Relaxed crystal structures

BeB2S4 (I-4), relaxed in r2SCAN:
{"group": "I-4", "cell": {"a": 4.721, "c": 8.897}, "sites": [["Be", "2a", 0, 0, 0], ["B", "2b", 0, 0, 0.5], ["B", "2c", 0, 0.5, 0.25], ["S", "8g", 0.2548, 0.276, 0.1286]]}

BS (I4/m), relaxed in r2SCAN:
{"group": "I4/m", "cell": {"a": 11.958, "c": 3.051}, "sites": [["B", "8h", 0.1251, 0.2895, 0], ["B", "8h", 0.2369, 0.3813, 0], ["S", "8h", 0.1635, 0.1311, 0], ["S", "8h", 0.4662, 0.1743, 0]]}

BS (R-3), relaxed in r2SCAN:
{"group": "R-3", "cell": {"a": 6.829, "c": 17.111}, "sites": [["B", "6c", 0, 0, 0.0501], ["B", "18f", 0.263, 0.0341, 0.1843], ["S", "6c", 0, 0, 0.242], ["S", "18f", 0.1492, 0.8371, 0.0946]]}

BeB2S4 (Pc), relaxed in r2SCAN:
{"group": "Pc", "cell": {"a": 6.673, "b": 5.565, "c": 10.729, "beta": 90.13}, "sites": [["Be", "2a", 0.626, 0.01, 0.096], ["Be", "2a", 0.1286, 0.6528, 0.3453], ["B", "2a", 0.1292, 0.0093, 0.0965], ["B", "2a", 0.3769, 0.5078, 0.0962], ["B", "2a", 0.628, 0.6439, 0.3451], ["B", "2a", 0.8783, 0.1377, 0.3441], ["S", "2a", 0.1393, 0.3387, 0.0426], ["S", "2a", 0.3616, 0.8339, 0.037], ["S", "2a", 0.6161, 0.3655, 0.0286], ["S", "2a", 0.8927, 0.8648, 0.0248], ["S", "2a", 0.6385, 0.9765, 0.2908], ["S", "2a", 0.8637, 0.4705, 0.2873], ["S", "2a", 0.119, 0.0022, 0.2763], ["S", "2a", 0.3922, 0.4896, 0.2769]]}

B2S3 (Cc), relaxed in r2SCAN:
{"group": "Cc", "cell": {"a": 9.806, "b": 5.574, "c": 6.066, "beta": 120.67}, "sites": [["B", "4a", 0.333, 0.0601, 0], ["B", "4a", 0.6692, 0.0938, 0.0096], ["S", "4a", 0.142, 0.1034, 0.3676], ["S", "4a", 0.4637, 0.0685, 0.3746], ["S", "4a", 0.7873, 0.0981, 0.3882]]}

BeAlBS4 (I-4), relaxed in r2SCAN:
{"group": "I-4", "cell": {"a": 5.104, "c": 9.11}, "sites": [["Be", "2a", 0, 0, 0], ["Al", "2b", 0, 0, 0.5], ["B", "2c", 0, 0.5, 0.25], ["S", "8g", 0.2134, 0.2633, 0.1349]]}

CuBe2BS4 (Pmn21), relaxed in PBEsol:
{"group": "Pmn2_1", "cell": {"a": 6.876, "b": 5.794, "c": 5.619}, "sites": [["Cu", "2a", 0.5, 0.8409, 0.995], ["Be", "4b", 0.2487, 0.3268, 0.99], ["B", "2a", 0, 0.8183, 0.9877], ["S", "4b", 0.2269, 0.6663, 0.865], ["S", "2a", 0, 0.138, 0.8897], ["S", "2a", 0.5, 0.1963, 0.8336]]}

CuBe2BS4 (Pmc21), relaxed in r2SCAN:
{"group": "Pmc2_1", "cell": {"a": 6.962, "b": 5.832, "c": 11.256}, "sites": [["Cu", "2b", 0.5, 0.0113, 0.0965], ["Cu", "2a", 0, 0.655, 0.3428], ["Be", "4c", 0.2486, 0.5072, 0.0934], ["Be", "4c", 0.2495, 0.1477, 0.3433], ["B", "2a", 0, 1.0069, 0.0931], ["B", "2b", 0.5, 0.6418, 0.3422], ["S", "4c", 0.2231, 0.8477, 0.0323], ["S", "2a", 0, 0.3231, 0.0422], ["S", "2b", 0.5, 0.3725, 0.0159], ["S", "4c", 0.2752, 0.488, 0.2801], ["S", "2b", 0.5, 0.9636, 0.2951], ["S", "2a", 0, 0.0096, 0.2657]]}
